Relaxed structures: Pmc21 InGaN2(010) [wurtzite (10-10)] on P212121 BaSiO3(001)

4 cells of InGaN2(010) on 3 of BaSiO3(001), with [001] along [010]; the film is strained by +2.6% and +2.3% in the plane and −1.7% along its normal. The learned potential PET-MAD placed the film on the substrate, for up to three pairs of terminations. DFT then relaxed up to 6 Å on each side of the interface, with the rest of the substrate held and the rest of the film rigid, and the same atoms of each slab alone.

The interface (18 Ba, 32 Ga, 32 In, 64 N, 54 O and 18 Si atoms), relaxed in r2SCAN+rVV10:
218
Lattice="0 5.5765 0 -13.7083 0 0 0 0 53.76" pbc="T T F"
O -10.235 2.272 7.166
O -5.666 2.272 7.166
O -1.097 2.272 7.166
Ba -12.45 3.793 7.456
Ba -7.881 3.793 7.456
Ba -3.311 3.793 7.456
O -10.241 5.154 7.953
O -5.672 5.154 7.953
O -1.102 5.154 7.953
Si -9.937 1.128 8.222
Si -5.368 1.128 8.222
Si -0.798 1.128 8.222
O -12.868 1.173 8.603
O -8.299 1.173 8.603
O -3.729 1.173 8.603
O -10.582 1.515 9.732
O -6.013 1.515 9.732
O -1.443 1.515 9.732
Si -12.206 1.656 10.051
Si -7.636 1.656 10.051
Si -3.067 1.656 10.051
O -12.503 3.227 10.24
O -7.934 3.227 10.24
O -3.364 3.227 10.24
Ba -10.164 4.535 10.906
Ba -5.594 4.535 10.906
Ba -1.025 4.535 10.906
O -12.549 0.664 11.255
O -7.98 0.664 11.255
O -3.41 0.664 11.255
O -10.297 3.43 13.29
O -5.727 3.43 13.29
O -1.158 3.43 13.29
Ba -12.654 1.756 13.613
Ba -8.085 1.756 13.613
Ba -3.515 1.756 13.613
O -10.31 0.448 14.2
O -5.74 0.448 14.2
O -1.171 0.448 14.2
Si -10.61 4.471 14.463
Si -6.04 4.471 14.463
Si -1.471 4.471 14.463
O -12.232 4.358 14.832
O -7.663 4.358 14.832
O -3.093 4.358 14.832
O -9.948 4.007 15.922
O -5.378 4.007 15.922
O -0.809 4.007 15.922
Si -12.895 3.893 16.29
Si -8.325 3.893 16.29
Si -3.756 3.893 16.29
O -12.595 2.341 16.554
O -8.025 2.341 16.554
O -3.456 2.341 16.554
Ba -10.37 1.032 17.141
Ba -5.8 1.032 17.141
Ba -1.231 1.032 17.141
O -12.582 4.935 17.464
O -8.012 4.935 17.464
O -3.443 4.935 17.464
O -1.072 2.043 19.541
O -5.659 2.055 19.534
O -10.199 2.04 19.64
Ba -12.477 3.719 19.801
Ba -7.896 3.724 19.797
Ba -3.331 3.733 19.771
O -5.688 5.016 20.319
O -10.277 5.006 20.431
O -1.089 5.013 20.39
Si -5.348 0.959 20.656
Si -0.783 0.974 20.693
Si -9.952 0.953 20.784
O -3.724 0.985 21.034
O -12.882 1.054 21.117
O -8.344 0.933 21.235
O -5.974 1.395 22.14
O -1.463 1.419 22.157
O -10.644 1.36 22.275
Si -3.087 1.626 22.425
Si -7.569 1.622 22.525
Si -12.272 1.66 22.539
O -7.863 3.193 22.524
O -3.363 3.197 22.453
O -12.463 3.248 22.553
Ba -10.07 4.33 23.271
Ba -1.055 4.355 23.344
Ba -5.497 4.361 23.424
O -3.456 0.735 23.715
O -12.766 0.816 23.822
O -7.801 0.776 23.881
In -13.633 1.424 25.763
In -6.947 1.409 25.804
In -3.442 1.418 25.766
N -10.291 3.529 25.813
N -6.827 3.534 25.782
N -0.051 3.544 25.771
N -3.457 3.551 25.768
In -10.293 1.466 26.088
N -1.689 0.51 26.644
Ga -12.058 4.088 26.61
Ga -8.524 4.08 26.629
Ga -1.763 4.082 26.636
N -5.181 0.499 26.663
Ga -5.132 4.072 26.671
N -12.013 0.478 26.792
N -8.584 0.469 26.807
N -12.016 3.265 28.429
N -8.579 3.26 28.441
N -1.732 3.277 28.436
Ga -5.15 1.303 28.483
Ga -1.726 1.308 28.47
N -5.152 3.27 28.461
Ga -12.04 1.3 28.576
Ga -8.559 1.296 28.587
N -3.436 0.707 29.34
N -10.301 0.705 29.388
N -6.846 0.698 29.378
N -0.039 0.702 29.375
In -10.301 4.079 29.43
In -6.867 4.077 29.446
In -3.436 4.084 29.446
In -0.021 4.078 29.437
In -10.297 1.299 31.457
In -6.87 1.299 31.457
In -3.443 1.299 31.457
In -0.016 1.299 31.457
N -10.297 3.5 31.532
N -6.87 3.5 31.532
N -3.443 3.5 31.532
N -0.016 3.5 31.532
Ga -12.01 4.089 32.399
Ga -8.583 4.089 32.399
Ga -5.156 4.089 32.399
Ga -1.729 4.089 32.399
N -12.01 0.487 32.475
N -8.583 0.487 32.475
N -5.156 0.487 32.475
N -1.729 0.487 32.475
N -12.01 3.274 34.173
N -8.583 3.274 34.173
N -5.156 3.274 34.173
N -1.729 3.274 34.173
Ga -12.01 1.3 34.251
Ga -8.583 1.3 34.251
Ga -5.156 1.3 34.251
Ga -1.729 1.3 34.251
N -10.297 0.711 35.117
N -6.87 0.711 35.117
N -3.442 0.711 35.117
N -0.016 0.711 35.117
In -10.297 4.088 35.192
In -6.87 4.088 35.192
In -3.443 4.088 35.192
In -0.016 4.088 35.192
In -10.297 1.299 37.205
In -6.87 1.299 37.205
In -3.443 1.299 37.205
In -0.016 1.299 37.205
N -10.297 3.5 37.279
N -6.87 3.5 37.279
N -3.443 3.5 37.279
N -0.016 3.5 37.279
Ga -12.01 4.089 38.146
Ga -8.583 4.089 38.146
Ga -5.156 4.089 38.146
Ga -1.729 4.089 38.146
N -12.01 0.487 38.223
N -8.583 0.487 38.223
N -5.156 0.487 38.223
N -1.729 0.487 38.223
N -12.01 3.274 39.921
N -8.583 3.274 39.921
N -5.156 3.274 39.921
N -1.729 3.274 39.921
Ga -12.01 1.3 39.998
Ga -8.583 1.3 39.998
Ga -5.156 1.3 39.998
Ga -1.729 1.3 39.998
N -10.297 0.711 40.865
N -6.87 0.711 40.865
N -3.442 0.711 40.865
N -0.016 0.711 40.865
In -10.297 4.088 40.939
In -6.87 4.088 40.939
In -3.443 4.088 40.939
In -0.016 4.088 40.939
In -10.296 1.28 42.966
In -6.869 1.28 42.966
In -3.442 1.28 42.966
In -0.015 1.28 42.966
N -10.296 3.486 43.022
N -6.869 3.486 43.022
N -3.442 3.486 43.022
N -0.015 3.486 43.022
Ga -12.011 4.097 43.825
Ga -8.583 4.097 43.825
Ga -5.156 4.097 43.825
Ga -1.729 4.097 43.825
N -12.011 0.478 43.971
N -8.584 0.478 43.971
N -5.157 0.478 43.971
N -1.73 0.478 43.971
N -12.011 3.276 45.659
N -8.584 3.276 45.659
N -5.157 3.276 45.659
N -1.73 3.276 45.659
Ga -12.008 1.301 45.83
Ga -8.581 1.301 45.83
Ga -5.154 1.301 45.83
Ga -1.727 1.301 45.83
In -10.297 4.292 46.385
In -6.87 4.292 46.385
In -3.443 4.292 46.385
In -0.016 4.292 46.385
N -10.296 0.756 46.594
N -6.869 0.756 46.594
N -3.442 0.756 46.594
N -0.015 0.756 46.594

The strained slab of Pmc21 InGaN2(010) [wurtzite (10-10)] alone (32 Ga, 32 In and 64 N atoms), relaxed in r2SCAN+rVV10:
128
Lattice="0 5.5765 0 -13.7083 0 0 0 0 34.56" pbc="T T F"
N -10.307 3.538 6.904
N -6.88 3.538 6.904
N -3.453 3.538 6.904
N -0.026 3.538 6.904
In -10.307 1.485 7.062
In -6.88 1.485 7.062
In -3.453 1.485 7.062
In -0.026 1.485 7.062
Ga -1.74 4.085 7.65
Ga -12.021 4.085 7.65
Ga -8.594 4.085 7.65
Ga -5.167 4.085 7.65
N -12.021 0.486 7.814
N -8.594 0.486 7.814
N -5.167 0.486 7.814
N -1.74 0.486 7.814
N -12.021 3.273 9.514
N -8.594 3.273 9.514
N -5.167 3.273 9.514
N -1.74 3.273 9.514
Ga -12.021 1.314 9.639
Ga -8.594 1.314 9.64
Ga -5.167 1.314 9.639
Ga -1.74 1.314 9.64
N -10.307 0.701 10.452
N -6.88 0.701 10.452
N -3.453 0.701 10.452
N -0.026 0.701 10.452
In -10.307 4.073 10.508
In -6.88 4.073 10.508
In -3.453 4.073 10.508
In -0.026 4.073 10.508
In -10.309 1.305 12.538
In -6.882 1.305 12.538
In -3.455 1.305 12.538
In -0.028 1.305 12.538
N -10.309 3.505 12.612
N -6.882 3.505 12.612
N -3.455 3.505 12.612
N -0.028 3.505 12.612
Ga -12.022 4.094 13.479
Ga -8.595 4.094 13.479
Ga -5.168 4.094 13.479
Ga -1.741 4.094 13.479
N -12.022 0.492 13.556
N -8.595 0.492 13.556
N -5.168 0.492 13.556
N -1.741 0.492 13.556
Ga -12.022 1.305 15.331
Ga -8.595 1.305 15.331
Ga -5.168 1.305 15.331
Ga -1.741 1.305 15.331
N -12.022 3.279 15.254
N -8.595 3.279 15.254
N -5.168 3.279 15.254
N -1.741 3.279 15.254
N -10.309 0.716 16.198
N -6.882 0.716 16.198
N -3.454 0.716 16.198
N -0.027 0.716 16.198
In -10.309 4.093 16.272
In -6.882 4.093 16.272
In -3.454 4.093 16.272
In -0.028 4.093 16.272
In -10.309 1.305 18.285
In -6.882 1.305 18.285
In -3.455 1.305 18.285
In -0.028 1.305 18.285
N -10.309 3.505 18.36
N -6.882 3.505 18.36
N -3.455 3.505 18.36
N -0.028 3.505 18.36
Ga -12.022 4.094 19.227
Ga -8.595 4.094 19.227
Ga -5.168 4.094 19.227
Ga -1.741 4.094 19.227
N -12.022 0.492 19.304
N -8.595 0.492 19.304
N -5.168 0.492 19.304
N -1.741 0.492 19.304
N -12.022 3.279 21.001
N -8.595 3.279 21.001
N -5.168 3.279 21.001
N -1.741 3.279 21.001
Ga -12.022 1.305 21.079
Ga -8.595 1.305 21.079
Ga -5.168 1.305 21.079
Ga -1.741 1.305 21.079
N -10.309 0.716 21.946
N -6.882 0.716 21.946
N -3.454 0.716 21.946
N -0.027 0.716 21.946
In -10.309 4.093 22.02
In -6.882 4.093 22.02
In -3.454 4.093 22.02
In -0.028 4.093 22.02
In -10.308 1.285 24.046
In -6.881 1.285 24.046
In -3.454 1.285 24.046
In -0.027 1.285 24.046
N -10.308 3.491 24.103
N -6.881 3.491 24.103
N -3.454 3.491 24.103
N -0.027 3.491 24.103
Ga -12.022 4.102 24.906
Ga -8.595 4.102 24.906
Ga -5.168 4.102 24.906
Ga -1.741 4.102 24.906
N -12.023 0.483 25.052
N -8.596 0.483 25.052
N -5.169 0.483 25.052
N -1.742 0.483 25.052
N -12.023 3.281 26.74
N -8.596 3.281 26.74
N -5.169 3.281 26.74
N -1.742 3.281 26.74
Ga -12.02 1.307 26.911
Ga -8.593 1.307 26.911
Ga -5.166 1.307 26.911
Ga -1.739 1.307 26.911
In -10.309 4.297 27.466
In -6.882 4.297 27.466
In -3.455 4.297 27.466
In -0.028 4.297 27.466
N -10.308 0.762 27.675
N -6.881 0.762 27.675
N -3.454 0.762 27.675
N -0.027 0.762 27.675

The interface (18 Ba, 32 Ga, 32 In, 64 N, 54 O and 18 Si atoms), relaxed in r2SCAN+rVV10:
218
Lattice="0 5.5765 0 -13.7083 0 0 0 0 53.76" pbc="T T F"
O -10.235 2.272 7.095
O -5.666 2.272 7.095
O -1.097 2.272 7.095
Ba -12.45 3.793 7.385
Ba -7.881 3.793 7.385
Ba -3.311 3.793 7.385
O -10.241 5.154 7.882
O -5.672 5.154 7.882
O -1.102 5.154 7.882
Si -9.937 1.128 8.151
Si -5.368 1.128 8.151
Si -0.798 1.128 8.151
O -12.868 1.173 8.532
O -8.299 1.173 8.532
O -3.729 1.173 8.532
O -10.582 1.515 9.661
O -6.013 1.515 9.661
O -1.443 1.515 9.661
Si -12.206 1.656 9.979
Si -7.636 1.656 9.979
Si -3.067 1.656 9.979
O -12.503 3.227 10.169
O -7.934 3.227 10.169
O -3.364 3.227 10.169
Ba -10.164 4.535 10.835
Ba -5.594 4.535 10.835
Ba -1.025 4.535 10.835
O -12.549 0.664 11.184
O -7.98 0.664 11.184
O -3.41 0.664 11.184
O -10.297 3.43 13.219
O -5.727 3.43 13.219
O -1.158 3.43 13.219
Ba -12.654 1.756 13.542
Ba -8.085 1.756 13.542
Ba -3.515 1.756 13.542
O -10.31 0.448 14.129
O -5.74 0.448 14.129
O -1.171 0.448 14.129
Si -10.61 4.471 14.392
Si -6.04 4.471 14.392
Si -1.471 4.471 14.392
O -12.232 4.358 14.761
O -7.663 4.358 14.761
O -3.093 4.358 14.761
O -9.948 4.007 15.85
O -5.378 4.007 15.85
O -0.809 4.007 15.85
Si -12.895 3.893 16.219
Si -8.325 3.893 16.219
Si -3.756 3.893 16.219
O -12.595 2.341 16.483
O -8.025 2.341 16.483
O -3.456 2.341 16.483
Ba -10.37 1.032 17.07
Ba -5.8 1.032 17.07
Ba -1.231 1.032 17.07
O -12.582 4.935 17.393
O -8.012 4.935 17.393
O -3.443 4.935 17.393
O -1.048 2.074 19.428
O -10.202 2.047 19.46
O -5.581 2.027 19.651
Ba -12.467 3.732 19.678
Ba -7.915 3.71 19.734
Ba -3.333 3.725 19.738
O -1.144 5.04 20.207
O -10.235 5.014 20.283
O -5.725 4.994 20.389
Si -9.934 0.97 20.611
Si -0.767 0.973 20.553
Si -5.393 0.927 20.795
O -12.865 0.942 20.982
O -8.334 1.031 21.067
O -3.81 0.834 21.331
O -1.39 1.455 22.01
O -10.622 1.416 22.066
O -6.135 1.316 22.275
O -12.513 3.209 22.316
Si -12.235 1.64 22.352
Si -2.954 1.621 22.509
Si -7.763 1.658 22.497
O -3.323 3.174 22.459
O -7.913 3.251 22.454
Ba -5.535 4.275 23.174
Ba -10.222 4.361 23.25
Ba -0.924 4.381 23.295
O -12.59 0.798 23.687
O -8.356 0.872 23.78
O -2.985 0.803 23.901
Ga -12.524 1.457 25.521
N -2.186 3.345 25.546
N -12.519 3.353 25.483
N -9.117 3.359 25.538
Ga -8.971 1.483 25.563
Ga -2.334 1.467 25.627
N -5.649 3.329 25.631
Ga -5.648 1.53 26.018
N -10.749 0.737 26.26
N -0.558 0.729 26.3
N -7.343 0.758 26.477
N -3.972 0.752 26.523
In -10.839 4.111 26.532
In -3.877 4.147 26.512
In -7.423 4.152 26.496
In -0.478 4.103 26.561
In -10.796 1.331 28.43
In -0.508 1.33 28.453
In -7.394 1.368 28.591
In -3.922 1.369 28.617
N -10.8 3.524 28.62
N -0.509 3.521 28.639
N -7.375 3.555 28.612
N -3.936 3.554 28.623
N -12.502 0.525 29.495
N -9.114 0.521 29.524
N -5.663 0.525 29.545
N -2.196 0.518 29.533
Ga -12.504 4.117 29.466
Ga -9.091 4.119 29.459
Ga -5.658 4.128 29.457
Ga -2.22 4.12 29.466
N -12.509 3.306 31.231
N -9.082 3.306 31.231
N -5.655 3.306 31.231
N -2.228 3.306 31.231
Ga -12.509 1.333 31.309
Ga -9.082 1.333 31.309
Ga -5.655 1.333 31.309
Ga -2.228 1.333 31.309
N -10.796 0.743 32.175
N -7.369 0.743 32.175
N -3.941 0.743 32.175
N -0.514 0.743 32.175
In -10.796 4.12 32.249
In -7.369 4.12 32.249
In -3.942 4.12 32.249
In -0.514 4.12 32.249
In -10.796 1.332 34.263
In -7.369 1.332 34.263
In -3.942 1.332 34.263
In -0.515 1.332 34.263
N -10.796 3.532 34.337
N -7.369 3.532 34.337
N -3.942 3.532 34.337
N -0.514 3.532 34.337
Ga -12.509 4.121 35.204
Ga -9.082 4.121 35.204
Ga -5.655 4.121 35.204
Ga -2.228 4.121 35.204
N -12.509 0.519 35.281
N -9.082 0.519 35.281
N -5.655 0.519 35.281
N -2.228 0.519 35.281
N -12.509 3.306 36.979
N -9.082 3.306 36.979
N -5.655 3.306 36.979
N -2.228 3.306 36.979
Ga -12.509 1.333 37.056
Ga -9.082 1.333 37.056
Ga -5.655 1.333 37.056
Ga -2.228 1.333 37.056
N -10.796 0.743 37.923
N -7.369 0.743 37.923
N -3.941 0.743 37.923
N -0.514 0.743 37.923
In -10.796 4.12 37.997
In -7.369 4.12 37.997
In -3.942 4.12 37.997
In -0.514 4.12 37.997
In -10.796 1.332 40.01
In -7.369 1.332 40.01
In -3.942 1.332 40.01
In -0.515 1.332 40.01
N -10.796 3.532 40.085
N -7.369 3.532 40.085
N -3.942 3.532 40.085
N -0.514 3.532 40.085
N -12.509 0.519 41.029
N -9.082 0.519 41.029
N -5.655 0.519 41.029
N -2.228 0.519 41.029
Ga -12.509 4.121 40.952
Ga -9.082 4.121 40.952
Ga -5.655 4.121 40.952
Ga -2.228 4.121 40.952
N -12.512 3.304 42.733
N -9.085 3.304 42.733
N -5.658 3.304 42.733
N -2.231 3.304 42.733
Ga -12.51 1.322 42.816
Ga -9.083 1.322 42.816
Ga -5.656 1.322 42.816
Ga -2.229 1.322 42.816
N -10.797 0.76 43.666
N -7.37 0.76 43.666
N -3.943 0.76 43.666
N -0.516 0.76 43.666
In -10.799 4.153 43.692
In -7.372 4.153 43.692
In -3.945 4.153 43.692
In -0.517 4.153 43.692
In -10.795 1.297 45.83
In -7.368 1.297 45.83
In -3.941 1.297 45.83
In -0.514 1.297 45.83
N -10.799 3.474 45.853
N -7.372 3.474 45.853
N -3.945 3.474 45.853
N -0.518 3.474 45.853
Ga -12.513 4.262 46.37
Ga -9.086 4.262 46.37
Ga -5.659 4.262 46.37
Ga -2.232 4.262 46.37
N -12.509 0.47 46.66
N -9.082 0.47 46.66
N -5.655 0.47 46.66
N -2.228 0.47 46.66

The strained slab of Pmc21 InGaN2(010) [wurtzite (10-10)] alone (32 Ga, 32 In and 64 N atoms), relaxed in r2SCAN+rVV10:
128
Lattice="0 5.5765 0 -13.7083 0 0 0 0 34.56" pbc="T T F"
N -12.509 3.276 6.743
N -9.082 3.276 6.743
N -5.655 3.276 6.743
N -2.228 3.276 6.743
Ga -12.509 1.496 7.051
Ga -9.082 1.496 7.051
Ga -5.655 1.496 7.051
Ga -2.228 1.496 7.051
N -10.796 0.701 7.565
N -7.369 0.701 7.566
N -3.942 0.701 7.566
N -0.515 0.701 7.565
In -10.796 4.105 7.574
In -7.369 4.105 7.574
In -3.942 4.105 7.574
In -0.515 4.105 7.574
In -10.796 1.369 9.718
In -7.369 1.369 9.719
In -3.942 1.369 9.718
In -0.515 1.369 9.718
N -10.797 3.549 9.746
N -7.37 3.55 9.747
N -3.942 3.55 9.747
N -0.515 3.549 9.746
Ga -12.51 4.116 10.591
Ga -9.083 4.116 10.591
Ga -5.656 4.116 10.591
Ga -2.228 4.116 10.591
N -12.51 0.522 10.68
N -9.083 0.522 10.68
N -5.656 0.522 10.68
N -2.229 0.522 10.68
N -12.51 3.316 12.38
N -9.083 3.316 12.38
N -5.656 3.316 12.38
N -2.229 3.316 12.38
Ga -12.51 1.342 12.457
Ga -9.083 1.342 12.457
Ga -5.656 1.342 12.457
Ga -2.229 1.342 12.457
N -10.796 0.753 13.324
N -7.37 0.753 13.324
N -3.942 0.753 13.324
N -0.515 0.753 13.324
In -10.797 4.13 13.398
In -7.37 4.13 13.398
In -3.942 4.13 13.398
In -0.515 4.13 13.398
In -10.797 1.342 15.411
In -7.37 1.342 15.411
In -3.943 1.342 15.411
In -0.515 1.342 15.411
N -10.797 3.542 15.486
N -7.37 3.542 15.486
N -3.942 3.542 15.486
N -0.515 3.542 15.486
N -12.51 0.529 16.43
N -9.083 0.529 16.43
N -5.656 0.529 16.43
N -2.229 0.529 16.43
Ga -12.51 4.131 16.353
Ga -9.083 4.131 16.353
Ga -5.656 4.131 16.353
Ga -2.229 4.131 16.353
N -12.51 3.316 18.127
N -9.083 3.316 18.127
N -5.656 3.316 18.127
N -2.229 3.316 18.127
Ga -12.51 1.342 18.205
Ga -9.083 1.342 18.205
Ga -5.656 1.342 18.205
Ga -2.229 1.342 18.205
N -10.796 0.753 19.072
N -7.37 0.753 19.072
N -3.942 0.753 19.072
N -0.515 0.753 19.072
In -10.797 4.13 19.146
In -7.37 4.13 19.146
In -3.942 4.13 19.146
In -0.515 4.13 19.146
In -10.797 1.342 21.159
In -7.37 1.342 21.159
In -3.943 1.342 21.159
In -0.515 1.342 21.159
N -10.797 3.542 21.233
N -7.37 3.542 21.233
N -3.942 3.542 21.233
N -0.515 3.542 21.233
Ga -12.51 4.131 22.101
Ga -9.083 4.131 22.101
Ga -5.656 4.131 22.101
Ga -2.229 4.131 22.101
N -12.51 0.529 22.177
N -9.083 0.529 22.177
N -5.656 0.529 22.177
N -2.229 0.529 22.177
N -12.513 3.314 23.881
N -9.085 3.314 23.881
N -5.659 3.314 23.881
N -2.231 3.314 23.881
Ga -12.511 1.332 23.964
Ga -9.084 1.332 23.964
Ga -5.657 1.332 23.964
Ga -2.23 1.332 23.964
N -10.798 0.77 24.814
N -7.371 0.77 24.814
N -3.944 0.77 24.814
N -0.517 0.77 24.814
In -10.8 4.162 24.841
In -7.372 4.162 24.841
In -3.945 4.162 24.841
In -0.518 4.162 24.841
In -10.796 1.307 26.979
In -7.369 1.307 26.979
In -3.942 1.307 26.979
In -0.514 1.307 26.979
N -10.8 3.484 27.002
N -7.373 3.484 27.002
N -3.946 3.484 27.002
N -0.519 3.484 27.002
Ga -12.514 4.272 27.518
Ga -9.087 4.272 27.518
Ga -5.66 4.272 27.518
Ga -2.233 4.272 27.518
N -12.51 0.48 27.809
N -9.083 0.48 27.809
N -5.656 0.48 27.809
N -2.229 0.48 27.809
